Relaxed surfaces of NbTlI3Br2Cl (P1)

Miller indices refer to the conventional cell with roughly a = 7.4 Å, b = 7.4 Å, c = 7.4 Å, alpha = 59.7°, beta = 59.7°, gamma = 59.7°. A slab's termination, or an adsorbate's site, needn't be the most stable one. Unless it was free, the lattice is the bulk crystal's, which may come from another functional.

A (111) slab (6 Br, 3 Cl, 9 I, 3 Nb and 3 Tl atoms), relaxed in r2SCAN+rVV10 with the first 8 atoms held:
24
Lattice="7.3384 0 0 -3.4737 6.52 0 0 0 29.7799" pbc="T T F"
Br 1.95 0.176 13.356
Br 5.895 1.359 13.415
Cl 3.184 4.487 13.412
Tl 0.167 4.053 13.861
Nb 3.788 6.285 14.837
I 0.927 1.784 16.424
I -2.26 4.408 16.398
I 1.548 6.047 16.416
Br 2.065 4.538 7.296
Cl -0.609 2.386 7.408
Br -1.279 5.796 7.361
Tl 3.742 1.964 8.183
Nb 0.044 4.185 8.809
I 1.254 2.269 10.404
I 5.152 4.059 10.418
I 1.135 6.141 10.423
Br 5.676 2.239 19.334
Cl 3.005 0.082 19.367
Br 2.312 3.458 19.382
Tl 3.889 6.136 19.944
Nb 3.65 1.843 20.834
I 1.444 6.442 22.336
I 1.39 1.622 22.382
I 4.658 3.862 22.415

A (121) slab (6 Br, 3 Cl, 9 I, 3 Nb and 3 Tl atoms), relaxed in r2SCAN+rVV10 with the first 10 atoms held:
24
Lattice="7.3384 0 0 0.2426 10.4759 0 0 0 26.6349" pbc="T T F"
Br 5.653 0.013 11.103
Br 1.95 9.482 11.728
I 4.836 4.218 11.819
Cl 6.658 7.698 13.032
Nb 7.262 9.987 13.18
I 0.685 2.075 13.335
Tl 3.641 7.597 13.648
I 4.779 0.215 14.613
Br 2.031 5.129 14.816
I 1.214 9.334 15.532
Br 2.215 5.395 7.355
Br 5.604 4.339 7.965
Cl 2.966 2.605 9.341
Nb 3.562 4.91 9.354
I 4.56 7.405 9.699
Tl 7.241 2.687 10.094
I 1.33 5.583 10.905
Br 5.422 4.265 15.422
Cl 2.757 2.329 16.619
Tl 6.992 2.104 16.911
Nb 3.356 4.62 16.909
I 4.217 7.213 17.18
I 1.098 5.108 18.375
I 4.755 3.795 19.142

A (1-10) slab (6 Br, 3 Cl, 9 I, 3 Nb and 3 Tl atoms), relaxed in r2SCAN+rVV10 with the first 10 atoms held:
24
Lattice="7.3331 0 0 -0.2039 10.5457 0 0 0 26.4675" pbc="T T F"
Br 5.612 10.285 11.081
I 4.88 6.19 11.695
I 2.049 10.199 11.875
I -0.042 2.855 12.194
Nb 7.21 0.27 13.132
Tl 3.945 3.163 13.249
Br 6.945 8.366 13.811
Cl 5.232 0.61 14.397
Br 1.998 5.147 14.772
I 1.266 1.052 15.387
Br 2.272 4.748 7.313
I 5.983 5.16 8.124
I 3.359 8.05 8.592
Nb 3.527 5.372 9.339
Tl -0.061 7.925 9.764
Br 3.666 2.949 10.027
Cl 1.59 5.611 10.7
I 5.676 5.144 15.606
I 3.314 8.3 15.975
Nb 3.237 5.644 16.919
Tl 6.608 8.367 16.896
Br 3.248 3.291 17.66
Cl 1.216 6.058 18.043
I 4.671 6.512 19.122

A (210) slab (8 Br, 4 Cl, 12 I, 4 Nb and 4 Tl atoms), relaxed in r2SCAN+rVV10 with the first 16 atoms held:
32
Lattice="7.3331 0 0 3.4161 12.444 0 0 0 29.3821" pbc="T T F"
Br 3.331 11.912 12.608
Br 5.816 4.607 12.783
I 2.253 5.274 13.222
Nb 7.21 6.674 13.246
Cl 5.232 7.954 13.521
I 3.776 1.267 13.646
I 8.599 9.037 13.579
Tl 7.762 2.346 13.854
Br 7.149 6.16 15.736
Br 5.717 11.299 15.911
I 9.487 11.966 16.35
Nb 3.695 0.922 16.374
Cl 1.717 2.202 16.649
I 5.084 3.285 16.707
I 3.677 7.959 16.774
Tl 7.664 9.038 16.982
I 0.239 0.301 7.43
Br 9.287 10.307 9.685
Nb 10.665 12.423 10.073
I 5.662 10.801 10.154
Cl 5.277 1.167 10.282
I 7.306 7.017 10.509
I 1.396 2.265 10.563
Tl 3.847 8.111 10.833
Br 3.635 0.517 18.898
Br 2.457 5.409 19.01
I 6.194 6.318 19.328
Nb 3.718 7.644 19.532
Cl 9.018 8.782 19.807
I 5.087 9.959 19.809
Tl 4.634 3.475 19.921
Br 3.693 6.979 21.93

A (01-1) slab (6 Br, 3 Cl, 9 I, 3 Nb and 3 Tl atoms), relaxed in r2SCAN+rVV10 with the first 10 atoms held:
24
Lattice="7.2857 0 0 -0.0391 10.3392 0 0 0 26.4976" pbc="T T F"
I 1.389 9.522 11.179
Cl 2.264 5.615 11.529
Br 5.193 9.879 12.069
Br 0.021 2.38 12.807
Nb 0.009 10.265 13.448
Tl 4.007 7.275 13.452
I 0.108 7.664 14.368
I 2.386 0.48 14.787
I 5.077 4.299 14.968
Cl 5.951 0.393 15.318
I 4.969 4.29 7.399
Br 1.383 4.838 8.288
Br 3.657 7.544 8.904
Nb 3.51 5.175 9.565
Tl 6.866 2.42 9.721
I 3.494 2.499 10.48
I 5.899 5.557 11.017
Br 1.633 4.652 15.792
Br 3.636 7.469 16.68
Tl 7.257 2.449 17.207
Nb 3.656 5.029 17.291
I 3.679 2.333 18.056
I 6.063 5.414 18.551
Cl 2.361 5.44 19.161

A (021) slab (8 Br, 4 Cl, 12 I, 4 Nb and 4 Tl atoms), relaxed in r2SCAN+rVV10 with the first 16 atoms held:
32
Lattice="7.2857 0 0 -3.5878 12.4235 0 0 0 29.4959" pbc="T T F"
Tl 0.448 7.065 12.631
I 3.834 8.06 12.645
I 1.468 0.36 12.813
Br 5.271 1.319 12.844
Nb 0.087 2.736 13.047
I 2.426 4.185 13.081
Cl -1.295 4.636 13.374
Br 0.11 10.031 13.697
Tl 4.085 1.534 15.785
I 0.186 2.528 15.799
I 1.517 7.252 15.966
Br -1.965 8.211 15.998
Nb 0.137 9.628 16.201
I 2.475 11.077 16.234
Cl -1.245 11.528 16.528
Br 3.748 4.5 16.85
Br 3.886 8.923 7.467
Tl 0.927 0.037 9.618
Br 1.724 7.048 9.611
I 5.269 6.017 9.664
Nb 3.863 8.314 9.878
I -0.966 9.706 10.108
Cl 2.644 10.379 10.321
Br 0.054 3.066 10.522
Tl 4.2 8.385 18.878
I 5.114 1.751 19.019
I 0.265 9.425 18.964
Br 1.555 2.797 19.232
Nb 3.653 4.087 19.399
I -1.273 5.67 19.376
Cl 2.365 6.082 19.603
I 3.908 3.874 22.065

A (001) slab (6 Br, 3 Cl, 9 I, 3 Nb and 3 Tl atoms), relaxed in r2SCAN+rVV10 with the first 8 atoms held:
24
Lattice="7.2857 0 0 3.6873 6.452 0 0 0 30.9855" pbc="T T F"
Cl 5.891 4.529 13.462
I 9.612 4.147 13.841
Br 7.247 1.446 14.328
Nb 7.273 3.809 15.25
I 3.685 0.003 16.034
Br 5.171 3.312 16.593
Tl 3.986 6.231 17.003
I 8.654 3.078 17.523
Cl 2.37 2.959 7.387
I 6.074 2.446 7.967
Br 7.21 6.24 8.138
Nb 3.642 2.119 9.117
I 3.758 4.711 10.135
Br 1.595 1.601 10.548
Tl 7.487 4.485 10.746
I 5.003 1.23 11.454
Cl 9.504 6.181 19.625
I 5.918 5.956 20.032
Br 3.682 3.115 20.419
Nb 3.553 5.439 21.387
I 7.127 1.606 22.331
Br 8.763 4.87 22.721
Tl 3.271 1.165 22.861
I 5.002 4.694 23.667

A (010) slab (6 Br, 3 Cl, 9 I, 3 Nb and 3 Tl atoms), relaxed in r2SCAN+rVV10 with the first 8 atoms held:
24
Lattice="7.2857 0 0 -3.6375 6.3673 0 0 0 31.3486" pbc="T T F"
Br 3.708 4.101 13.543
I 5.116 0.563 14.138
Br 1.633 1.38 14.64
Nb 3.735 2.51 15.518
I -1.212 3.753 16.265
Cl 2.353 3.999 16.743
Tl 0.448 0.11 17.301
I 3.834 0.967 17.806
Br 0.331 5.973 7.292
I 1.711 2.476 8.174
Br -1.856 3.368 8.352
Nb 0.23 4.492 9.253
I 2.515 5.748 10.218
Cl -1.155 5.929 10.534
Tl 4.095 2.185 10.949
I 0.202 2.926 11.642
Br 0.262 2.225 19.801
I -1.985 5.072 20.451
Br 1.789 5.84 20.786
Nb 0.166 0.664 21.733
I 2.475 1.872 22.681
Cl 6.057 2.141 22.946
Tl 0.046 5.036 23.255
I 3.793 5.413 24.046

A (110) slab (6 Br, 3 Cl, 9 I, 3 Nb and 3 Tl atoms), relaxed in r2SCAN+rVV10 with the first 11 atoms held:
24
Lattice="7.3331 0 0 -0.099 7.387 0 0 0 30.4097" pbc="T T F"
Tl 0.429 3.703 12.391
Br 7.248 0.569 12.481
I 3.776 2.638 12.659
I 5.084 5.762 14.578
Cl 1.717 4.757 14.984
Nb 3.695 3.48 15.277
Br 2.301 1.411 15.732
I 6.071 2.202 15.848
Tl 4.148 7.204 17.66
Br 3.634 4.069 17.75
I 0.162 6.139 17.929
I 0.393 6.481 7.477
I 1.418 2.307 9.457
Cl 5.365 1.113 9.599
Nb -0.09 7.357 9.959
Br 5.89 5.252 10.446
I 2.295 6.092 10.828
I 1.613 1.884 19.766
Cl 5.589 0.788 20.346
Nb 0.151 6.949 20.5
I 2.636 5.8 21.001
Br 6.248 4.794 21.151
Tl 1.184 3.278 22.624
Br 0.262 0.227 23.017

A (101) slab (6 Br, 3 Cl, 9 I, 3 Nb and 3 Tl atoms), relaxed in r2SCAN+rVV10 with the first 11 atoms held:
24
Lattice="7.4313 0 0 0.1464 7.3369 0 0 0 30.1913" pbc="T T F"
Cl 7.349 0.628 12.251
Tl 0.597 3.632 12.331
I 3.992 2.804 12.625
I 5.395 6.021 14.443
Br 1.877 5.217 14.76
Nb 3.941 3.809 15.193
Br 2.467 1.812 15.745
I 6.287 2.472 15.769
Cl 3.881 4.415 17.486
Tl 4.413 0.082 17.566
I 0.524 6.59 17.86
I 0.604 6.405 7.456
Br 5.34 1.257 9.414
I 1.469 2.302 9.382
Nb 7.409 0.014 9.925
Br 6.161 5.293 10.468
I 2.503 6.035 10.76
I 1.847 2.434 19.542
Br 5.766 1.522 20.204
Nb 0.445 0.195 20.393
I 3.085 6.285 20.818
Br 6.759 5.428 21.185
Tl 1.647 3.809 22.433
Cl 0.59 0.866 22.704
